Relaxed structures: Fm-3m SrF2(110) on Pm-3m BaSnO3(110)

1 cell of SrF2(110) on 1 of BaSnO3(110), with [1-10] along [001]; the film is strained by +1.0% and +1.0% in the plane and −0.8% along its normal. The learned potential PET-MAD placed the film on the substrate, for up to three pairs of terminations. DFT then relaxed up to 6 Å on each side of the interface, with the rest of the substrate held and the rest of the film rigid, and the same atoms of each slab alone.

The interface (7 Ba, 18 F, 21 O, 7 Sn and 9 Sr atoms), relaxed in r2SCAN+rVV10:
62
Lattice="4.1233 0 0 0 5.8312 0 0 0 51.84" pbc="T T F"
O 2.063 4.471 6.787
Ba 0.001 5.684 7.795
O 0.001 2.621 7.939
Sn 2.063 2.974 8.036
O 2.062 1.304 9.234
O 2.058 4.23 9.607
O 4.123 0.017 10.866
Ba 4.121 2.889 10.917
Sn 2.061 5.826 10.87
O 2.062 1.458 12.339
O 2.062 4.373 12.339
Ba 0 0 13.797
O 0 2.916 13.797
Sn 2.062 2.916 13.797
O 2.062 1.458 15.255
O 2.062 4.373 15.255
O 0 0 16.712
Sn 2.062 0 16.712
Ba 0 2.916 16.712
O 2.062 1.458 18.17
O 2.062 4.373 18.17
Ba 0 0 19.628
O 0 2.916 19.628
Sn 2.062 2.916 19.628
O 2.062 1.458 21.086
O 2.062 4.373 21.086
O 0 0.03 22.512
Ba 0 2.902 22.466
Sn 2.062 5.821 22.576
O 2.061 4.176 23.764
O 2.062 1.189 24.286
Sn 2.062 2.937 25.296
O 0 2.689 25.419
Ba 0 5.745 25.958
O 2.062 4.33 26.656
F 0 5.458 28.701
F 0.001 2.584 28.942
Sr 2.062 3.929 29.02
Sr 0 1.032 30.845
F 2.062 5.419 30.911
F 2.062 2.437 30.962
F 0.001 2.49 32.922
Sr 2.062 3.935 32.945
F 0.001 5.385 32.908
Sr 0.001 1.02 34.943
F 2.062 2.466 34.943
F 2.062 5.405 34.943
F 0.001 2.489 36.968
Sr 2.062 3.936 36.968
F 0 5.382 36.968
Sr 0.001 1.02 38.993
F 2.062 2.466 38.993
F 2.062 5.405 38.993
F 0.001 2.484 41.031
Sr 2.062 3.935 40.994
F 0.001 5.385 41.03
F 2.062 2.463 43.017
F 2.063 5.408 43.016
Sr 4.122 1.02 43.109
Sr 2.063 3.935 44.904
F 0.003 2.583 45.04
F 0.003 5.286 45.034

The strained slab of Fm-3m SrF2(110) alone (18 F and 9 Sr atoms), relaxed in r2SCAN+rVV10:
27
Lattice="4.1233 0 0 0 5.8312 0 0 0 30.24" pbc="T T F"
F 0.003 2.578 7.048
F 0.003 5.281 7.054
Sr 2.063 3.93 7.184
Sr 4.122 1.015 8.976
F 2.062 2.457 9.071
F 2.063 5.403 9.072
F 0.001 2.48 11.058
Sr 2.062 3.93 11.094
F 0.001 5.381 11.059
Sr 0.001 1.015 13.095
F 2.062 2.461 13.095
F 2.063 5.4 13.096
F 0.001 2.484 15.121
Sr 2.062 3.93 15.12
F 0.001 5.377 15.12
Sr 0.001 1.015 17.145
F 2.062 2.461 17.145
F 2.063 5.4 17.146
Sr 2.062 3.93 19.147
F 0.001 2.479 19.183
F 0.001 5.38 19.183
F 2.062 2.458 21.17
F 2.063 5.403 21.169
Sr 4.122 1.015 21.262
Sr 2.063 3.93 23.056
F 0.003 2.578 23.192
F 0.003 5.281 23.186
